Relaxed structures from a DFT study of an adlayer of OH on Mo/N-terminated β-Mo2N(001)

They can include metastable forms and reference structures, such as a clean host or a free molecule. Learned potentials proposed many of the starting structures, and made any amorphous part.

A slab (H10Mo72N36O10), relaxed in rev-vdW-DF2 with the first 72 atoms held:
128
Lattice="12.0037 0 0 -3.0009 9.0027 0 0 0 25" pbc="T T F"
Mo 1.511 1.5 6
Mo 7.512 1.5 6
Mo -1.49 4.501 6
Mo 4.511 4.501 6
Mo 1.51 7.502 6
Mo 7.512 7.502 6
N 0.01 0 6.094
N 6.012 0 6.094
N 3.011 3.001 6.094
N 9.013 3.001 6.094
N 0.01 6.002 6.094
N 6.012 6.002 6.094
Mo 4.511 1.5 6.188
Mo 10.513 1.5 6.188
Mo 1.511 4.501 6.188
Mo 7.512 4.501 6.188
Mo -1.49 7.502 6.188
Mo 4.511 7.502 6.188
Mo 3.011 0 7.997
Mo 9.013 0 7.997
Mo 0.01 3.001 7.997
Mo 6.012 3.001 7.997
Mo 3.011 6.002 7.997
Mo 9.013 6.002 7.997
N 1.511 1.5 8.091
N 7.512 1.5 8.091
N -1.49 4.501 8.091
N 4.511 4.501 8.091
N 1.51 7.502 8.091
N 7.512 7.502 8.091
Mo 0.01 0 8.185
Mo 6.012 0 8.185
Mo 3.011 3.001 8.185
Mo 9.013 3.001 8.185
Mo 0.01 6.002 8.185
Mo 6.012 6.002 8.185
Mo 4.511 1.5 9.993
Mo 10.513 1.5 9.993
Mo 1.511 4.501 9.993
Mo 7.512 4.501 9.993
Mo -1.49 7.502 9.993
Mo 4.511 7.502 9.993
N 3.011 0 10.088
N 9.013 0 10.088
N 0.01 3.001 10.088
N 6.012 3.001 10.088
N 3.011 6.002 10.088
N 9.013 6.002 10.088
Mo 1.511 1.5 10.182
Mo 7.512 1.5 10.182
Mo -1.49 4.501 10.182
Mo 4.511 4.501 10.182
Mo 1.51 7.502 10.182
Mo 7.512 7.502 10.182
Mo 0.01 0 11.99
Mo 6.012 0 11.99
Mo 3.011 3.001 11.99
Mo 9.013 3.001 11.99
Mo 0.01 6.002 11.99
Mo 6.012 6.002 11.99
N 4.511 1.5 12.084
N 10.513 1.5 12.084
N 1.511 4.501 12.084
N 7.512 4.501 12.084
N -1.49 7.502 12.084
N 4.511 7.502 12.084
Mo 3.011 0 12.178
Mo 9.013 0 12.178
Mo 0.01 3.001 12.178
Mo 6.012 3.001 12.178
Mo 3.011 6.002 12.178
Mo 9.013 6.002 12.178
N 6.001 0.011 14.011
Mo 7.49 1.503 14.005
N 3.014 2.997 14.049
N 0.008 5.98 14.04
N 5.992 6.004 14.021
Mo 7.514 7.496 13.998
Mo 1.474 1.499 14.094
N 9.021 3.022 14.07
Mo 1.526 7.497 14.054
N 9.002 8.996 14.07
Mo 10.459 1.499 14.221
Mo 1.514 4.527 14.248
Mo 4.524 4.477 14.178
Mo 7.432 4.489 14.239
Mo -1.482 7.466 14.231
Mo 4.484 1.484 14.253
Mo -1.415 4.433 14.261
Mo 4.514 7.523 14.259
Mo 9.023 0.038 15.938
Mo 6.118 3.055 15.994
Mo 3.034 6.018 16
Mo 9.061 6.167 15.988
N 7.436 7.491 16.042
Mo 0.052 8.986 15.979
Mo 0.007 0.033 16.12
N 1.587 1.436 16.147
N 7.512 1.482 16.066
Mo 2.894 3.113 16.091
Mo 8.896 3.178 16.099
Mo 5.94 5.974 16.125
N 1.517 7.447 16.133
Mo 2.996 8.977 16.126
Mo 0.048 2.916 16.186
Mo -0.043 5.974 16.164
N 4.489 4.438 16.311
N 10.48 4.491 16.387
O 7.475 3.501 17.636
O 9.372 7.441 17.614
O 11.533 1.385 17.659
O 1.654 3.482 17.691
O 9.12 0.114 17.922
H 10.627 1.192 18.015
O 2.992 6.109 18.017
H -1.748 7.332 18.038
O 3.254 8.821 18.01
O 0.117 8.981 17.951
H 1.702 4.384 18.086
H 7.305 4.363 18.081
O 6.074 6.021 18.08
O -0.077 6.151 18.094
H 8.223 0.256 18.304
H 3.078 7.883 18.313
H 2.574 0.663 18.384
H 3.852 5.813 18.387
H 0.45 6.91 18.424
H 6.408 6.885 18.41

A slab (H10Mo72N36O10), relaxed in rev-vdW-DF2 with the first 72 atoms held:
128
Lattice="12.0037 0 0 -3.0009 9.0027 0 0 0 25" pbc="T T F"
Mo 1.511 1.5 6
Mo 7.512 1.5 6
Mo -1.49 4.501 6
Mo 4.511 4.501 6
Mo 1.51 7.502 6
Mo 7.512 7.502 6
N 0.01 0 6.094
N 6.012 0 6.094
N 3.011 3.001 6.094
N 9.013 3.001 6.094
N 0.01 6.002 6.094
N 6.012 6.002 6.094
Mo 4.511 1.5 6.188
Mo 10.513 1.5 6.188
Mo 1.511 4.501 6.188
Mo 7.512 4.501 6.188
Mo -1.49 7.502 6.188
Mo 4.511 7.502 6.188
Mo 3.011 0 7.997
Mo 9.013 0 7.997
Mo 0.01 3.001 7.997
Mo 6.012 3.001 7.997
Mo 3.011 6.002 7.997
Mo 9.013 6.002 7.997
N 1.511 1.5 8.091
N 7.512 1.5 8.091
N -1.49 4.501 8.091
N 4.511 4.501 8.091
N 1.51 7.502 8.091
N 7.512 7.502 8.091
Mo 0.01 0 8.185
Mo 6.012 0 8.185
Mo 3.011 3.001 8.185
Mo 9.013 3.001 8.185
Mo 0.01 6.002 8.185
Mo 6.012 6.002 8.185
Mo 4.511 1.5 9.993
Mo 10.513 1.5 9.993
Mo 1.511 4.501 9.993
Mo 7.512 4.501 9.993
Mo -1.49 7.502 9.993
Mo 4.511 7.502 9.993
N 3.011 0 10.088
N 9.013 0 10.088
N 0.01 3.001 10.088
N 6.012 3.001 10.088
N 3.011 6.002 10.088
N 9.013 6.002 10.088
Mo 1.511 1.5 10.182
Mo 7.512 1.5 10.182
Mo -1.49 4.501 10.182
Mo 4.511 4.501 10.182
Mo 1.51 7.502 10.182
Mo 7.512 7.502 10.182
Mo 0.01 0 11.99
Mo 6.012 0 11.99
Mo 3.011 3.001 11.99
Mo 9.013 3.001 11.99
Mo 0.01 6.002 11.99
Mo 6.012 6.002 11.99
N 4.511 1.5 12.084
N 10.513 1.5 12.084
N 1.511 4.501 12.084
N 7.512 4.501 12.084
N -1.49 7.502 12.084
N 4.511 7.502 12.084
Mo 3.011 0 12.178
Mo 9.013 0 12.178
Mo 0.01 3.001 12.178
Mo 6.012 3.001 12.178
Mo 3.011 6.002 12.178
Mo 9.013 6.002 12.178
N 0.013 0.02 14.037
N 6 0 14.013
Mo 7.492 1.506 13.991
N 0 5.977 14.022
N 6 6.005 14.013
Mo 7.501 7.493 13.997
N 3.019 2.996 14.059
N 8.994 2.996 14.107
Mo 1.524 7.504 14.085
Mo 1.481 1.519 14.172
Mo 10.509 1.472 14.228
Mo -1.462 4.444 14.207
Mo 4.521 4.465 14.157
Mo 7.433 4.466 14.229
Mo -1.477 7.47 14.228
Mo 4.504 1.487 14.266
Mo 1.505 4.533 14.253
Mo 4.522 7.512 14.257
Mo 9.036 0.025 15.931
Mo 3.046 0.015 16.004
Mo 6.188 3.066 16.001
Mo 3.049 6.003 16.004
Mo 9.055 6.116 15.96
N 7.429 7.467 16.041
N 7.569 1.498 16.055
Mo 2.807 3.07 16.114
Mo 5.951 5.953 16.113
Mo 0.041 6.083 16.144
Mo -2.914 8.848 16.061
Mo 3.047 8.98 16.13
Mo -0.036 2.979 16.19
Mo 9.113 3.118 16.163
N 1.566 7.516 16.17
N 1.461 1.404 16.261
N 4.475 4.39 16.274
N -1.447 4.641 16.291
O 7.474 3.463 17.638
O 9.416 7.42 17.604
O 10.444 2.511 17.685
O 1.567 3.491 17.71
O 9.165 0.036 17.92
O 3.207 0.071 17.969
H 10.218 1.601 18.01
O 3.028 6.1 18.011
H -1.705 7.252 18.022
O 3.32 8.829 18.015
H 7.318 4.319 18.095
H 1.621 4.391 18.107
O 6.023 6.033 18.064
O -0.064 6.239 18.083
H 8.27 0.207 18.299
H 3.126 7.899 18.324
H 2.622 0.708 18.42
H 3.897 5.813 18.37
H 6.327 6.915 18.381
H 0.459 6.987 18.444

A slab (H10Mo72N36O10), relaxed in rev-vdW-DF2 with the first 72 atoms held:
128
Lattice="12.0037 0 0 -3.0009 9.0027 0 0 0 25" pbc="T T F"
Mo 1.511 1.5 6
Mo 7.512 1.5 6
Mo -1.49 4.501 6
Mo 4.511 4.501 6
Mo 1.51 7.502 6
Mo 7.512 7.502 6
N 0.01 0 6.094
N 6.012 0 6.094
N 3.011 3.001 6.094
N 9.013 3.001 6.094
N 0.01 6.002 6.094
N 6.012 6.002 6.094
Mo 4.511 1.5 6.188
Mo 10.513 1.5 6.188
Mo 1.511 4.501 6.188
Mo 7.512 4.501 6.188
Mo -1.49 7.502 6.188
Mo 4.511 7.502 6.188
Mo 3.011 0 7.997
Mo 9.013 0 7.997
Mo 0.01 3.001 7.997
Mo 6.012 3.001 7.997
Mo 3.011 6.002 7.997
Mo 9.013 6.002 7.997
N 1.511 1.5 8.091
N 7.512 1.5 8.091
N -1.49 4.501 8.091
N 4.511 4.501 8.091
N 1.51 7.502 8.091
N 7.512 7.502 8.091
Mo 0.01 0 8.185
Mo 6.012 0 8.185
Mo 3.011 3.001 8.185
Mo 9.013 3.001 8.185
Mo 0.01 6.002 8.185
Mo 6.012 6.002 8.185
Mo 4.511 1.5 9.993
Mo 10.513 1.5 9.993
Mo 1.511 4.501 9.993
Mo 7.512 4.501 9.993
Mo -1.49 7.502 9.993
Mo 4.511 7.502 9.993
N 3.011 0 10.088
N 9.013 0 10.088
N 0.01 3.001 10.088
N 6.012 3.001 10.088
N 3.011 6.002 10.088
N 9.013 6.002 10.088
Mo 1.511 1.5 10.182
Mo 7.512 1.5 10.182
Mo -1.49 4.501 10.182
Mo 4.511 4.501 10.182
Mo 1.51 7.502 10.182
Mo 7.512 7.502 10.182
Mo 0.01 0 11.99
Mo 6.012 0 11.99
Mo 3.011 3.001 11.99
Mo 9.013 3.001 11.99
Mo 0.01 6.002 11.99
Mo 6.012 6.002 11.99
N 4.511 1.5 12.084
N 10.513 1.5 12.084
N 1.511 4.501 12.084
N 7.512 4.501 12.084
N -1.49 7.502 12.084
N 4.511 7.502 12.084
Mo 3.011 0 12.178
Mo 9.013 0 12.178
Mo 0.01 3.001 12.178
Mo 6.012 3.001 12.178
Mo 3.011 6.002 12.178
Mo 9.013 6.002 12.178
N 6.015 0 14.007
Mo 1.484 1.508 14.032
Mo 7.496 1.493 13.998
N 3.02 2.999 14.036
N 0.008 5.984 14.04
N 5.998 6.008 14.024
Mo 1.527 7.493 14.045
N 0.011 0.005 14.074
N 9.018 3.023 14.07
Mo 7.526 7.502 14.081
Mo 10.458 1.502 14.222
Mo 4.522 4.472 14.166
Mo 7.433 4.495 14.242
Mo -1.486 7.462 14.237
Mo 4.486 1.477 14.253
Mo -1.429 4.445 14.255
Mo 1.516 4.531 14.25
Mo 4.514 7.515 14.264
Mo 9.008 0.045 15.959
Mo 6.12 3.061 15.989
Mo 3.019 6.02 16.016
Mo 9.066 6.15 16.01
Mo 0.038 8.996 15.957
Mo 5.923 0.02 16.121
N 1.553 1.413 16.071
N 7.507 1.471 16.056
Mo 2.906 3.104 16.079
Mo 8.899 3.169 16.095
Mo 5.928 5.987 16.142
N 1.495 7.451 16.127
N 7.412 7.463 16.139
Mo 8.944 8.961 16.119
Mo 0.048 2.897 16.168
Mo -0.034 5.942 16.167
N 4.489 4.431 16.294
N 10.475 4.482 16.385
O -0.453 1.357 17.643
O 7.473 3.487 17.638
O 9.432 7.417 17.634
O 1.712 3.405 17.694
O 3.126 0.047 17.963
O 9.086 0.135 17.959
O 5.821 0.279 18
H 10.647 1.189 18.016
O 2.901 5.993 17.993
H -1.679 7.349 18.046
H 1.809 4.304 18.093
H 7.312 4.342 18.095
O 0.007 6.046 18.096
O 5.957 6.038 18.102
H 4.89 0.164 18.342
H 8.254 0.456 18.363
H 2.529 0.708 18.364
H 3.789 5.906 18.405
H 0.764 6.561 18.447
H 6.272 6.904 18.443

A slab (H10Mo72N36O10), relaxed in rev-vdW-DF2 with the first 72 atoms held:
128
Lattice="12.0037 0 0 -3.0009 9.0027 0 0 0 25" pbc="T T F"
Mo 1.511 1.5 6
Mo 7.512 1.5 6
Mo -1.49 4.501 6
Mo 4.511 4.501 6
Mo 1.51 7.502 6
Mo 7.512 7.502 6
N 0.01 0 6.094
N 6.012 0 6.094
N 3.011 3.001 6.094
N 9.013 3.001 6.094
N 0.01 6.002 6.094
N 6.012 6.002 6.094
Mo 4.511 1.5 6.188
Mo 10.513 1.5 6.188
Mo 1.511 4.501 6.188
Mo 7.512 4.501 6.188
Mo -1.49 7.502 6.188
Mo 4.511 7.502 6.188
Mo 3.011 0 7.997
Mo 9.013 0 7.997
Mo 0.01 3.001 7.997
Mo 6.012 3.001 7.997
Mo 3.011 6.002 7.997
Mo 9.013 6.002 7.997
N 1.511 1.5 8.091
N 7.512 1.5 8.091
N -1.49 4.501 8.091
N 4.511 4.501 8.091
N 1.51 7.502 8.091
N 7.512 7.502 8.091
Mo 0.01 0 8.185
Mo 6.012 0 8.185
Mo 3.011 3.001 8.185
Mo 9.013 3.001 8.185
Mo 0.01 6.002 8.185
Mo 6.012 6.002 8.185
Mo 4.511 1.5 9.993
Mo 10.513 1.5 9.993
Mo 1.511 4.501 9.993
Mo 7.512 4.501 9.993
Mo -1.49 7.502 9.993
Mo 4.511 7.502 9.993
N 3.011 0 10.088
N 9.013 0 10.088
N 0.01 3.001 10.088
N 6.012 3.001 10.088
N 3.011 6.002 10.088
N 9.013 6.002 10.088
Mo 1.511 1.5 10.182
Mo 7.512 1.5 10.182
Mo -1.49 4.501 10.182
Mo 4.511 4.501 10.182
Mo 1.51 7.502 10.182
Mo 7.512 7.502 10.182
Mo 0.01 0 11.99
Mo 6.012 0 11.99
Mo 3.011 3.001 11.99
Mo 9.013 3.001 11.99
Mo 0.01 6.002 11.99
Mo 6.012 6.002 11.99
N 4.511 1.5 12.084
N 10.513 1.5 12.084
N 1.511 4.501 12.084
N 7.512 4.501 12.084
N -1.49 7.502 12.084
N 4.511 7.502 12.084
Mo 3.011 0 12.178
Mo 9.013 0 12.178
Mo 0.01 3.001 12.178
Mo 6.012 3.001 12.178
Mo 3.011 6.002 12.178
Mo 9.013 6.002 12.178
N 8.999 3.002 14.043
Mo 4.527 4.496 13.999
N 0.003 5.985 14.004
N 6.022 5.998 14.006
Mo 1.512 7.503 14.049
Mo 7.493 7.491 14.032
N 3.02 8.998 14.024
N 0.018 0.026 14.06
N 3.019 3.003 14.12
Mo -1.483 4.483 14.129
Mo 4.577 1.522 14.242
Mo 10.51 1.46 14.242
Mo 1.453 1.57 14.226
Mo 7.485 1.553 14.155
Mo 1.495 4.515 14.237
Mo -1.49 7.457 14.227
Mo 7.495 4.494 14.252
Mo 4.515 7.493 14.257
Mo 3.007 6 15.949
Mo 9.011 0.021 15.981
Mo 5.824 2.935 16.01
Mo 9.057 6.088 15.961
Mo 0.041 9 15.981
Mo 9.18 2.942 16.094
N 4.444 4.512 16.062
Mo 0.06 6.049 16.113
Mo 6.02 5.978 16.114
N 7.439 7.497 16.091
N 1.562 7.559 16.118
Mo -2.888 8.806 16.091
Mo 3.133 8.995 16.138
Mo 2.898 2.908 16.176
Mo 0.027 3 16.183
N -1.476 4.599 16.212
N 1.438 1.371 16.324
N 7.523 1.608 16.268
O 4.495 2.544 17.635
O 9.443 7.396 17.629
O 10.376 2.502 17.697
O 1.52 3.475 17.693
O 2.98 6.042 17.947
H 4.491 1.646 18.04
O 5.896 6.106 18.024
O -0.035 6.174 18.048
H -1.673 7.21 18.024
O 0.199 8.981 17.978
O 6.118 8.975 17.975
H 10.189 1.601 18.066
H 1.602 4.385 18.063
O 3.275 8.809 18.051
H 8.219 0.146 18.344
H 3.861 5.779 18.299
H 3.028 7.885 18.327
H 2.497 0.489 18.422
H 0.451 6.948 18.41
H 6.138 7.009 18.355

A slab (H12Mo72N36O12), relaxed in rev-vdW-DF2 with the first 72 atoms held:
132
Lattice="12.0037 0 0 -3.0009 9.0027 0 0 0 25" pbc="T T F"
Mo 1.511 1.5 6
Mo 7.512 1.5 6
Mo -1.49 4.501 6
Mo 4.511 4.501 6
Mo 1.51 7.502 6
Mo 7.512 7.502 6
N 0.01 0 6.094
N 6.012 0 6.094
N 3.011 3.001 6.094
N 9.013 3.001 6.094
N 0.01 6.002 6.094
N 6.012 6.002 6.094
Mo 4.511 1.5 6.188
Mo 10.513 1.5 6.188
Mo 1.511 4.501 6.188
Mo 7.512 4.501 6.188
Mo -1.49 7.502 6.188
Mo 4.511 7.502 6.188
Mo 3.011 0 7.997
Mo 9.013 0 7.997
Mo 0.01 3.001 7.997
Mo 6.012 3.001 7.997
Mo 3.011 6.002 7.997
Mo 9.013 6.002 7.997
N 1.511 1.5 8.091
N 7.512 1.5 8.091
N -1.49 4.501 8.091
N 4.511 4.501 8.091
N 1.51 7.502 8.091
N 7.512 7.502 8.091
Mo 0.01 0 8.185
Mo 6.012 0 8.185
Mo 3.011 3.001 8.185
Mo 9.013 3.001 8.185
Mo 0.01 6.002 8.185
Mo 6.012 6.002 8.185
Mo 4.511 1.5 9.993
Mo 10.513 1.5 9.993
Mo 1.511 4.501 9.993
Mo 7.512 4.501 9.993
Mo -1.49 7.502 9.993
Mo 4.511 7.502 9.993
N 3.011 0 10.088
N 9.013 0 10.088
N 0.01 3.001 10.088
N 6.012 3.001 10.088
N 3.011 6.002 10.088
N 9.013 6.002 10.088
Mo 1.511 1.5 10.182
Mo 7.512 1.5 10.182
Mo -1.49 4.501 10.182
Mo 4.511 4.501 10.182
Mo 1.51 7.502 10.182
Mo 7.512 7.502 10.182
Mo 0.01 0 11.99
Mo 6.012 0 11.99
Mo 3.011 3.001 11.99
Mo 9.013 3.001 11.99
Mo 0.01 6.002 11.99
Mo 6.012 6.002 11.99
N 4.511 1.5 12.084
N 10.513 1.5 12.084
N 1.511 4.501 12.084
N 7.512 4.501 12.084
N -1.49 7.502 12.084
N 4.511 7.502 12.084
Mo 3.011 0 12.178
Mo 9.013 0 12.178
Mo 0.01 3.001 12.178
Mo 6.012 3.001 12.178
Mo 3.011 6.002 12.178
Mo 9.013 6.002 12.178
N 0.016 0.003 14.011
N 6.017 0.002 14.011
N 0.004 5.999 14.011
N 6.007 6 14.011
Mo 1.488 1.541 14.082
Mo 7.489 1.541 14.081
N 3.011 3.002 14.079
N 9.012 3.001 14.079
Mo -1.467 4.46 14.079
Mo 4.535 4.461 14.079
Mo 1.51 7.502 14.069
Mo 7.513 7.503 14.068
Mo 4.523 1.465 14.232
Mo 10.525 1.465 14.232
Mo 1.499 4.536 14.232
Mo 7.5 4.535 14.232
Mo -1.491 7.503 14.259
Mo 4.511 7.503 14.258
Mo 3.013 6.007 15.98
Mo 9.014 6.006 15.98
Mo 0.009 8.998 15.98
Mo 6.01 8.997 15.98
N 1.507 1.441 16.14
N 7.511 1.443 16.138
Mo 0.01 3.001 16.124
Mo 3.008 2.998 16.137
Mo 6.011 3.001 16.124
Mo 9.011 3.001 16.138
N -1.49 4.558 16.137
N 4.51 4.556 16.135
Mo 0.017 6.047 16.126
Mo 6.017 6.046 16.126
Mo 3.004 8.958 16.127
Mo 9.003 8.956 16.127
N 1.511 7.502 16.156
N 7.511 7.5 16.156
O 4.478 2.566 17.639
O 10.478 2.565 17.638
O 1.543 3.436 17.639
O 7.543 3.435 17.64
O 2.985 6.056 17.961
O 8.985 6.056 17.961
O -0.139 6.158 18.036
O 5.864 6.153 18.036
O -2.845 8.847 18.037
O 0.036 8.945 17.962
O 3.158 8.85 18.038
O 6.037 8.945 17.961
H 4.418 1.681 18.064
H 10.417 1.68 18.063
H 1.605 4.322 18.063
H 7.604 4.321 18.065
H 2.148 0.179 18.317
H 8.149 0.18 18.317
H 3.873 5.819 18.317
H 9.874 5.822 18.317
H 0.083 7.072 18.359
H 6.087 7.066 18.362
H 2.931 7.94 18.365
H 8.932 7.936 18.363

A slab (H12Mo72N36O12), relaxed in rev-vdW-DF2 with the first 72 atoms held:
132
Lattice="12.0037 0 0 -3.0009 9.0027 0 0 0 25" pbc="T T F"
Mo 1.511 1.5 6
Mo 7.512 1.5 6
Mo -1.49 4.501 6
Mo 4.511 4.501 6
Mo 1.51 7.502 6
Mo 7.512 7.502 6
N 0.01 0 6.094
N 6.012 0 6.094
N 3.011 3.001 6.094
N 9.013 3.001 6.094
N 0.01 6.002 6.094
N 6.012 6.002 6.094
Mo 4.511 1.5 6.188
Mo 10.513 1.5 6.188
Mo 1.511 4.501 6.188
Mo 7.512 4.501 6.188
Mo -1.49 7.502 6.188
Mo 4.511 7.502 6.188
Mo 3.011 0 7.997
Mo 9.013 0 7.997
Mo 0.01 3.001 7.997
Mo 6.012 3.001 7.997
Mo 3.011 6.002 7.997
Mo 9.013 6.002 7.997
N 1.511 1.5 8.091
N 7.512 1.5 8.091
N -1.49 4.501 8.091
N 4.511 4.501 8.091
N 1.51 7.502 8.091
N 7.512 7.502 8.091
Mo 0.01 0 8.185
Mo 6.012 0 8.185
Mo 3.011 3.001 8.185
Mo 9.013 3.001 8.185
Mo 0.01 6.002 8.185
Mo 6.012 6.002 8.185
Mo 4.511 1.5 9.993
Mo 10.513 1.5 9.993
Mo 1.511 4.501 9.993
Mo 7.512 4.501 9.993
Mo -1.49 7.502 9.993
Mo 4.511 7.502 9.993
N 3.011 0 10.088
N 9.013 0 10.088
N 0.01 3.001 10.088
N 6.012 3.001 10.088
N 3.011 6.002 10.088
N 9.013 6.002 10.088
Mo 1.511 1.5 10.182
Mo 7.512 1.5 10.182
Mo -1.49 4.501 10.182
Mo 4.511 4.501 10.182
Mo 1.51 7.502 10.182
Mo 7.512 7.502 10.182
Mo 0.01 0 11.99
Mo 6.012 0 11.99
Mo 3.011 3.001 11.99
Mo 9.013 3.001 11.99
Mo 0.01 6.002 11.99
Mo 6.012 6.002 11.99
N 4.511 1.5 12.084
N 10.513 1.5 12.084
N 1.511 4.501 12.084
N 7.512 4.501 12.084
N -1.49 7.502 12.084
N 4.511 7.502 12.084
Mo 3.011 0 12.178
Mo 9.013 0 12.178
Mo 0.01 3.001 12.178
Mo 6.012 3.001 12.178
Mo 3.011 6.002 12.178
Mo 9.013 6.002 12.178
Mo 1.515 1.515 13.946
N 6.014 0.011 13.987
Mo 7.509 1.473 13.951
Mo 1.515 7.493 14.041
N 8.994 8.976 13.995
N 2.985 2.985 14.089
N 9.007 3.006 14.127
Mo 4.526 4.471 14.097
N 5.997 5.998 14.123
Mo 4.498 1.48 14.212
Mo 10.507 1.522 14.198
Mo 1.513 4.536 14.195
Mo 7.512 4.525 14.197
N -0.015 5.998 14.169
Mo -1.491 7.538 14.229
Mo 4.442 7.487 14.22
Mo 7.539 7.481 14.204
Mo -1.462 4.451 14.323
Mo -0.014 8.951 15.911
Mo -0.038 0.262 16.027
N 7.379 1.385 15.973
N 1.699 1.514 15.967
Mo 5.996 3.005 16.045
Mo 3.034 6.021 15.96
Mo 8.937 0.012 16.075
Mo 0.232 2.988 16.138
Mo 3.213 3.171 16.119
N 4.685 4.723 16.147
N 1.417 7.392 16.113
Mo 2.817 8.975 16.069
Mo 8.93 2.997 16.163
Mo 9.025 6.031 16.178
Mo 6.197 6.313 16.169
Mo -0.216 5.954 16.276
N 7.723 7.73 16.272
N 10.465 4.314 16.453
O 4.608 2.69 17.625
O 7.434 3.248 17.616
O 1.722 3.414 17.598
O -0.188 1.393 17.688
O 9.307 1.473 17.666
O -1.677 6.646 17.691
O 5.536 7.632 17.671
O 7.524 5.7 17.774
O 3.238 6.24 17.904
H -1.401 7.582 17.921
O -0.257 8.877 17.928
O 5.644 0.203 18.004
H 10.859 1.428 17.995
H 4.775 1.777 17.98
H 7.405 4.198 17.957
H 1.487 4.306 18.004
H 4.611 7.401 17.964
O 0.632 5.663 18.129
H 2.326 0.688 18.274
H 8.547 1.554 18.281
H 2.344 6.306 18.319
H 1.882 8.726 18.396
H 7.503 6.394 18.462
H -0.084 5.703 18.79

A slab (H12Mo72N36O12), relaxed in rev-vdW-DF2 with the first 72 atoms held:
132
Lattice="12.0037 0 0 -3.0009 9.0027 0 0 0 25" pbc="T T F"
Mo 1.511 1.5 6
Mo 7.512 1.5 6
Mo -1.49 4.501 6
Mo 4.511 4.501 6
Mo 1.51 7.502 6
Mo 7.512 7.502 6
N 0.01 0 6.094
N 6.012 0 6.094
N 3.011 3.001 6.094
N 9.013 3.001 6.094
N 0.01 6.002 6.094
N 6.012 6.002 6.094
Mo 4.511 1.5 6.188
Mo 10.513 1.5 6.188
Mo 1.511 4.501 6.188
Mo 7.512 4.501 6.188
Mo -1.49 7.502 6.188
Mo 4.511 7.502 6.188
Mo 3.011 0 7.997
Mo 9.013 0 7.997
Mo 0.01 3.001 7.997
Mo 6.012 3.001 7.997
Mo 3.011 6.002 7.997
Mo 9.013 6.002 7.997
N 1.511 1.5 8.091
N 7.512 1.5 8.091
N -1.49 4.501 8.091
N 4.511 4.501 8.091
N 1.51 7.502 8.091
N 7.512 7.502 8.091
Mo 0.01 0 8.185
Mo 6.012 0 8.185
Mo 3.011 3.001 8.185
Mo 9.013 3.001 8.185
Mo 0.01 6.002 8.185
Mo 6.012 6.002 8.185
Mo 4.511 1.5 9.993
Mo 10.513 1.5 9.993
Mo 1.511 4.501 9.993
Mo 7.512 4.501 9.993
Mo -1.49 7.502 9.993
Mo 4.511 7.502 9.993
N 3.011 0 10.088
N 9.013 0 10.088
N 0.01 3.001 10.088
N 6.012 3.001 10.088
N 3.011 6.002 10.088
N 9.013 6.002 10.088
Mo 1.511 1.5 10.182
Mo 7.512 1.5 10.182
Mo -1.49 4.501 10.182
Mo 4.511 4.501 10.182
Mo 1.51 7.502 10.182
Mo 7.512 7.502 10.182
Mo 0.01 0 11.99
Mo 6.012 0 11.99
Mo 3.011 3.001 11.99
Mo 9.013 3.001 11.99
Mo 0.01 6.002 11.99
Mo 6.012 6.002 11.99
N 4.511 1.5 12.084
N 10.513 1.5 12.084
N 1.511 4.501 12.084
N 7.512 4.501 12.084
N -1.49 7.502 12.084
N 4.511 7.502 12.084
Mo 3.011 0 12.178
Mo 9.013 0 12.178
Mo 0.01 3.001 12.178
Mo 6.012 3.001 12.178
Mo 3.011 6.002 12.178
Mo 9.013 6.002 12.178
N 6.033 0.007 14.01
Mo 1.523 1.524 14.001
Mo 4.515 4.492 14.045
N 8.991 8.981 14.003
Mo 7.525 1.493 14.123
N 3.016 2.983 14.094
N 9.028 3.018 14.095
N 0.009 6.009 14.108
N 5.995 5.993 14.106
Mo 1.496 7.479 14.078
Mo 4.513 1.455 14.207
Mo 10.51 1.526 14.191
Mo -1.485 4.519 14.198
Mo 1.548 4.498 14.211
Mo 7.544 4.541 14.177
Mo 4.438 7.48 14.218
Mo 7.499 7.505 14.185
Mo -1.509 7.561 14.212
Mo -0.013 8.96 15.934
Mo -0.044 0.293 16.041
Mo 6.029 3.062 16.042
Mo 3.009 6.029 15.954
Mo 8.937 -0.001 16.116
N 7.22 1.26 16.147
N 1.649 1.574 16.05
Mo 8.721 2.746 16.136
Mo 0.03 3.055 16.093
N 4.605 4.679 16.112
Mo 9.037 6.06 16.117
Mo 6.223 6.252 16.148
Mo 2.748 8.845 16.093
Mo 3.201 2.961 16.206
N 10.223 4.241 16.225
Mo -0.254 5.746 16.165
N 1.293 7.292 16.159
N 7.7 7.748 16.254
O 4.792 2.592 17.59
O 7.41 3.257 17.648
O 0.331 4.407 17.64
O 9.281 1.391 17.737
O -0.228 1.497 17.664
O 7.588 5.701 17.739
O -1.558 6.443 17.666
O 5.54 7.546 17.656
H 5.02 1.669 17.925
H 7.482 4.221 17.945
O 3.228 6.189 17.941
H 4.619 7.266 17.931
H -1.298 7.367 17.93
O -0.255 8.813 17.949
O 5.499 0.083 18.045
H 10.832 1.5 18.011
H 1.277 4.185 17.974
O 2.5 3.319 18.057
H 2.319 0.606 18.327
H 1.591 8.801 18.33
H 8.549 1.437 18.386
H 7.564 6.393 18.428
H 2.539 6.729 18.371
H 3.246 3.601 18.621
